Relaxed point defects in Li3Ge4Cu5O12 (P2/m)

Each is one defect in a periodic cell, named by the atoms that it adds and removes. Nearby atoms may have rearranged, and its site needn't be the most stable one. Unless it was free, the lattice is the bulk crystal's, which may come from another functional.

Ge in place of one Cu atom (Cu19Ge17Li12O48, charge +1), loosely relaxed in r2SCAN:
96
Lattice="-10.0627 0 0.0602 1.7276 8.7153 -5.6959 1.7276 -8.7153 -5.6959" pbc="T T T"
O -4.788 -0.01 -10.319
O 0.24 -0.013 -10.35
Cu 2.583 -1.67 -8.557
Cu -4.955 -2.931 -8.5
Cu 0.076 -2.931 -8.531
Cu -2.434 -1.669 -8.506
Li -4.975 -0.134 -8.505
Li 0.07 -0.101 -8.532
Cu -2.416 1.636 -8.513
Cu 2.566 1.636 -8.549
Cu 0.076 2.883 -8.532
Ge -4.951 3.518 -8.501
Cu -7.444 4.343 -8.486
Cu -2.463 4.343 -8.516
O -7.443 -7.154 -6.654
O -2.419 -7.152 -6.684
O -4.934 -5.937 -6.658
O 0.098 -5.934 -6.693
O -2.615 -4.367 -6.674
O -4.92 -2.794 -6.666
O 0.108 -2.802 -6.691
O -7.445 -1.576 -6.672
O -2.409 -1.582 -6.68
O -5.121 -0.01 -6.686
O -0.088 -0.013 -6.712
O -7.433 1.57 -6.666
O -2.401 1.566 -6.688
O -4.898 2.737 -6.701
O 0.116 2.78 -6.697
O -2.614 4.347 -6.674
O 0.113 5.915 -6.697
O -7.438 7.135 -6.657
O -2.407 7.132 -6.687
O -7.635 -4.375 -6.644
O -7.625 4.348 -6.648
O -4.919 5.94 -6.649
Ge -5.817 -7.321 -5.653
Ge -0.799 -7.315 -5.681
Ge -3.309 -5.822 -5.668
Ge 1.709 -5.831 -5.716
Li -5.811 -4.355 -5.741
Li -0.799 -4.366 -5.687
Ge -3.305 -2.909 -5.665
Ge 1.727 -2.903 -5.709
Ge -5.82 -1.42 -5.663
Ge -0.789 -1.423 -5.679
Li -3.299 -0.012 -5.671
Li 1.726 -0.012 -5.701
Ge -5.821 1.391 -5.652
Ge -0.776 1.401 -5.686
Li -0.775 4.349 -5.679
Ge -3.301 5.811 -5.657
Ge -0.785 7.293 -5.688
Li -3.302 8.704 -5.667
Li 1.723 8.704 -5.702
Ge -8.33 2.893 -5.638
Ge -3.283 2.885 -5.649
Li -5.827 4.36 -5.566
Ge -8.331 5.805 -5.641
Ge -5.818 7.293 -5.643
O 0.825 -7.15 -4.678
O -1.692 -5.937 -4.67
O -4.012 -4.366 -4.658
O 1.04 -4.368 -4.692
O -6.718 -2.774 -4.656
O -1.687 -2.801 -4.668
O 0.832 -1.584 -4.679
O -1.481 -0.006 -4.656
O -4.196 1.562 -4.653
O 0.844 1.563 -4.682
O -1.672 2.781 -4.672
O -4.003 4.341 -4.662
O 1.041 4.348 -4.692
O -1.682 5.914 -4.676
O 0.834 7.133 -4.687
O -4.206 -7.145 -4.64
O -6.74 -5.977 -4.604
O -4.2 -1.58 -4.649
O -6.519 -0.01 -4.627
O -6.704 2.777 -4.65
O -6.718 5.92 -4.639
O -4.192 7.139 -4.636
Cu -1.651 -2.905 -2.835
Cu -6.683 -2.755 -2.805
Cu -9.197 -1.641 -2.79
Cu -4.169 -1.641 -2.82
Li -1.653 0.041 -2.836
Li -6.683 0.114 -2.804
Cu -9.197 1.65 -2.791
Cu -4.169 1.65 -2.82
Cu -6.682 2.909 -2.806
Cu -1.651 2.907 -2.835
Cu -9.195 4.346 -2.792
Cu -4.17 4.347 -2.818
O -6.848 -0.009 -0.981
O -1.821 -0.006 -1.016
